Relaxed structures from a DFT study of the Σ17 (223)[1-10] symmetric tilt grain boundary in fcc Au

They can include metastable forms and reference structures, such as a clean host or a free molecule. Learned potentials proposed many of the starting structures, and made any amorphous part.

One form of the boundary (Au48), relaxed in r2SCAN:
{"group": "Pnma", "cell": {"a": 24.448, "b": 2.916, "c": 12.025}, "sites": [["Au", "4c", 0.0123, 0.75, 0.3982], ["Au", "4c", 0.0268, 0.25, 0.1951], ["Au", "4c", 0.051, 0.75, 0.9865], ["Au", "4c", 0.0745, 0.25, 0.7839], ["Au", "4c", 0.0901, 0.75, 0.5786], ["Au", "4c", 0.1182, 0.25, 0.3747], ["Au", "4c", 0.1254, 0.75, 0.1705], ["Au", "4c", 0.1571, 0.25, 0.9682], ["Au", "4c", 0.1762, 0.75, 0.769], ["Au", "4c", 0.1914, 0.25, 0.5597], ["Au", "4c", 0.2225, 0.25, 0.16], ["Au", "4c", 0.2299, 0.75, 0.3719]]}

One form of the boundary (Au48), relaxed in r2SCAN:
{"group": "Pnma", "cell": {"a": 24.448, "b": 2.916, "c": 12.025}, "sites": [["Au", "4c", 0.0123, 0.25, 0.6018], ["Au", "4c", 0.0268, 0.75, 0.8049], ["Au", "4c", 0.051, 0.25, 0.0134], ["Au", "4c", 0.0745, 0.75, 0.216], ["Au", "4c", 0.0901, 0.25, 0.4213], ["Au", "4c", 0.1182, 0.75, 0.6252], ["Au", "4c", 0.1254, 0.25, 0.8294], ["Au", "4c", 0.1571, 0.75, 0.0317], ["Au", "4c", 0.1762, 0.25, 0.2309], ["Au", "4c", 0.1914, 0.75, 0.4401], ["Au", "4c", 0.2225, 0.75, 0.8399], ["Au", "4c", 0.2299, 0.25, 0.6279]]}

One form of the boundary (Au48), relaxed in r2SCAN:
{"group": "Pmc2_1", "cell": {"a": 2.916, "b": 12.025, "c": 24.448}, "sites": [["Au", "2a", 0, 0.0339, 0.0873], ["Au", "2a", 0, 0.0795, 0.8873], ["Au", "2a", 0, 0.122, 0.2829], ["Au", "2a", 0, 0.1482, 0.5005], ["Au", "2a", 0, 0.1903, 0.7042], ["Au", "2a", 0, 0.2181, 0.1698], ["Au", "2a", 0, 0.2635, 0.9618], ["Au", "2a", 0, 0.3286, 0.4227], ["Au", "2a", 0, 0.3753, 0.631], ["Au", "2a", 0, 0.4098, 0.2353], ["Au", "2a", 0, 0.4451, 0.0395], ["Au", "2a", 0, 0.481, 0.8366], ["Au", "2b", 0.5, 0.0189, 0.189], ["Au", "2b", 0.5, 0.0549, 0.986], ["Au", "2b", 0.5, 0.0899, 0.7903], ["Au", "2b", 0.5, 0.1247, 0.3946], ["Au", "2b", 0.5, 0.1714, 0.6029], ["Au", "2b", 0.5, 0.2365, 0.0637], ["Au", "2b", 0.5, 0.2818, 0.8557], ["Au", "2b", 0.5, 0.3098, 0.3214], ["Au", "2b", 0.5, 0.3518, 0.5251], ["Au", "2b", 0.5, 0.3782, 0.7426], ["Au", "2b", 0.5, 0.4205, 0.1382], ["Au", "2b", 0.5, 0.4661, 0.9383]]}

One form of the boundary (Au50), relaxed in r2SCAN:
{"group": "Pmn2_1", "cell": {"a": 2.916, "b": 12.025, "c": 25.495}, "sites": [["Au", "2a", 0, 0.0138, 0.0826], ["Au", "2a", 0, 0.0738, 0.8809], ["Au", "2a", 0, 0.1284, 0.4009], ["Au", "2a", 0, 0.1903, 0.592], ["Au", "2a", 0, 0.1939, 0.1542], ["Au", "2a", 0, 0.25, 0.9603], ["Au", "2a", 0, 0.3061, 0.7664], ["Au", "2a", 0, 0.3096, 0.3286], ["Au", "2a", 0, 0.3715, 0.5195], ["Au", "2a", 0, 0.4262, 0.0395], ["Au", "2a", 0, 0.4862, 0.838], ["Au", "2a", 0, 0.5075, 0.2283], ["Au", "2a", 0, 0.545, 0.4395], ["Au", "2a", 0, 0.5956, 0.638], ["Au", "2a", 0, 0.6053, 0.1208], ["Au", "2a", 0, 0.66, 0.9231], ["Au", "2a", 0, 0.7036, 0.7357], ["Au", "2a", 0, 0.72, 0.3629], ["Au", "2a", 0, 0.78, 0.5576], ["Au", "2a", 0, 0.7961, 0.1848], ["Au", "2a", 0, 0.8402, 0.9974], ["Au", "2a", 0, 0.8945, 0.7995], ["Au", "2a", 0, 0.9046, 0.2825], ["Au", "2a", 0, 0.9549, 0.481], ["Au", "2a", 0, 0.9928, 0.692]]}

One form of the boundary (Au52), relaxed in r2SCAN:
{"group": "Pmn2_1", "cell": {"a": 2.916, "b": 12.025, "c": 26.556}, "sites": [["Au", "2a", 0, 0.0509, 0.3071], ["Au", "2a", 0, 0.0997, 0.4948], ["Au", "2a", 0, 0.1093, 0.9651], ["Au", "2a", 0, 0.1345, 0.1418], ["Au", "2a", 0, 0.1633, 0.7849], ["Au", "2a", 0, 0.2314, 0.2361], ["Au", "2a", 0, 0.2838, 0.4242], ["Au", "2a", 0, 0.2928, 0.6124], ["Au", "2a", 0, 0.3061, 0.0574], ["Au", "2a", 0, 0.3378, 0.8685], ["Au", "2a", 0, 0.4618, 0.3493], ["Au", "2a", 0, 0.4933, 0.5509], ["Au", "2a", 0, 0.516, 0.9477], ["Au", "2a", 0, 0.5496, 0.1692], ["Au", "2a", 0, 0.5646, 0.7514], ["Au", "2a", 0, 0.6345, 0.2712], ["Au", "2a", 0, 0.6516, 0.6495], ["Au", "2a", 0, 0.6835, 0.4636], ["Au", "2a", 0, 0.7004, 0.0193], ["Au", "2a", 0, 0.7402, 0.8294], ["Au", "2a", 0, 0.8071, 0.1925], ["Au", "2a", 0, 0.8681, 0.3756], ["Au", "2a", 0, 0.902, 0.5542], ["Au", "2a", 0, 0.9096, 0.094], ["Au", "2a", 0, 0.9207, 0.9], ["Au", "2a", 0, 0.9859, 0.7145]]}

The cleaved cell (Au48), relaxed in r2SCAN:
48
Lattice="2.9164 0 0 0 12.0248 0 0 0 37.4484" pbc="T T F"
Au 0 0.104 7.281
Au 1.458 2.428 7.649
Au 0 9.396 7.847
Au 1.458 7.07 7.97
Au 0 4.699 8.204
Au 1.458 11.193 9.527
Au 0 1.687 10.113
Au 0 6.585 10.435
Au 1.458 4.088 10.805
Au 1.458 8.914 11.206
Au 0 11.285 11.969
Au 1.458 1.691 12.598
Au 1.458 6.53 12.879
Au 0 4.087 13.353
Au 0 8.905 13.762
Au 1.458 11.269 14.458
Au 0 1.651 15.07
Au 0 6.493 15.34
Au 1.458 4.037 15.887
Au 1.458 8.83 16.339
Au 0 11.221 16.952
Au 1.458 1.593 17.549
Au 1.458 6.392 17.779
Au 0 3.873 18.403
Au 1.458 9.887 19.049
Au 0 0.382 19.679
Au 0 7.609 19.908
Au 1.458 5.212 20.5
Au 0 2.825 21.114
Au 0 10.063 21.564
Au 1.458 0.495 22.12
Au 1.458 7.685 22.386
Au 0 5.28 22.992
Au 1.458 2.919 23.69
Au 1.458 10.133 24.098
Au 0 0.552 24.583
Au 0 7.742 24.857
Au 1.458 5.314 25.48
Au 0 2.947 26.245
Au 0 10.15 26.647
Au 1.458 0.623 27.025
Au 1.458 7.75 27.341
Au 0 5.232 27.921
Au 1.458 10.765 29.254
Au 0 1.11 29.489
Au 1.458 3.437 29.604
Au 0 8.494 29.804
Au 1.458 6.169 30.167

The cleaved cell (Au48), relaxed in r2SCAN under constraints:
48
Lattice="2.9164 0 0 0 12.0248 0 0 0 37.4484" pbc="T T F"
Au 0 11.158 7.118
Au 1.458 1.529 7.35
Au 0 3.864 7.84
Au 1.458 6.228 8.245
Au 0 8.616 8.575
Au 1.458 10.955 9.499
Au 0 1.466 9.896
Au 1.458 3.942 10.402
Au 0 6.417 10.778
Au 1.458 8.82 11.35
Au 0 11.31 11.933
Au 1.458 1.761 12.364
Au 0 4.23 12.913
Au 1.458 6.673 13.267
Au 0 9.181 13.858
Au 1.458 11.617 14.434
Au 0 2.061 14.815
Au 1.458 4.513 15.501
Au 0 6.969 15.679
Au 1.458 9.401 16.452
Au 0 11.797 16.92
Au 1.458 2.288 17.291
Au 1.458 7.095 18.052
Au 0 4.546 18.232
Au 1.458 10.559 19.216
Au 0 1.083 19.396
Au 0 8.3 20.157
Au 1.458 5.784 20.529
Au 0 3.389 20.996
Au 1.458 0.956 21.769
Au 0 10.526 21.947
Au 1.458 8.073 22.633
Au 0 5.604 23.015
Au 1.458 3.168 23.59
Au 0 0.66 24.182
Au 1.458 10.243 24.535
Au 0 7.774 25.084
Au 1.458 5.298 25.515
Au 0 2.807 26.098
Au 1.458 0.405 26.67
Au 0 9.955 27.046
Au 1.458 7.478 27.552
Au 0 4.943 27.949
Au 1.458 2.604 28.874
Au 0 0.216 29.204
Au 1.458 9.876 29.608
Au 0 7.541 30.098
Au 1.458 5.145 30.33
